Relaxed structures: Pn-3m SiC2N4(110) on F-43m GaN(110)

1 cell of SiC2N4(110) on 4 of GaN(110), with [001] along [1-10]; the film is strained by −4.2% and −4.2% in the plane and +6.4% along its normal. The learned potential PET-MAD placed the film on the substrate, for up to three pairs of terminations. DFT then relaxed up to 6 Å on each side of the interface, with the rest of the substrate held and the rest of the film rigid, and the same atoms of each slab alone.

The strained slab of Pn-3m SiC2N4(110) alone (16 C, 32 N and 8 Si atoms), relaxed in r2SCAN+rVV10:
56
Lattice="6.359 0 0 0 8.993 0 0 0 33.6" pbc="T T F"
N 1.903 1.237 7.335
N 0.531 3.26 7.324
N 5.04 5.705 7.278
C 4.366 6.727 7.326
N 3.692 7.75 7.283
C 1.214 2.247 7.377
Si 6.072 4.567 8.117
Si 2.644 8.877 8.112
N 0.927 5.537 8.84
C 1.156 6.727 8.77
N 1.377 7.919 8.756
N 5.133 3.812 9.294
N 3.545 0.544 9.39
C 4.468 3.977 10.292
C 4.107 0.069 10.355
N 3.817 4.085 11.29
N 4.641 8.592 11.322
N 0.189 1.045 12.637
N 1.96 5.543 12.644
C 1.077 6.358 12.637
N 0.191 7.164 12.648
C 1.091 1.837 12.663
N 1.966 2.661 12.676
Si 2.844 4.104 12.655
Si 5.666 8.601 12.655
N 3.811 4.111 14.025
N 4.754 8.624 14.068
C 4.27 4.096 15.144
C 4.267 8.621 15.167
N 4.736 4.09 16.256
N 3.78 8.609 16.265
N 1.96 1.047 17.641
C 1.077 1.861 17.634
N 0.191 2.667 17.644
N 0.189 5.541 17.634
Si 5.666 4.104 17.651
C 1.091 6.334 17.659
N 1.966 7.157 17.673
Si 2.844 8.601 17.652
N 3.811 8.608 19.022
N 4.754 4.127 19.064
C 4.657 8.333 19.809
C 4.775 3.892 20.249
N 5.48 7.99 20.652
N 4.813 3.696 21.438
Si 0.531 8.354 21.414
N 0.92 0.929 21.563
C 1.78 1.713 22.011
N 1.264 7.111 22.136
C 2.013 6.139 22.275
N 2.54 2.518 22.406
N 2.722 5.206 22.387
Si 3.688 3.792 22.717
N 4.329 3.695 24.184
C 4.758 4.152 25.279
N 5.182 4.534 26.315
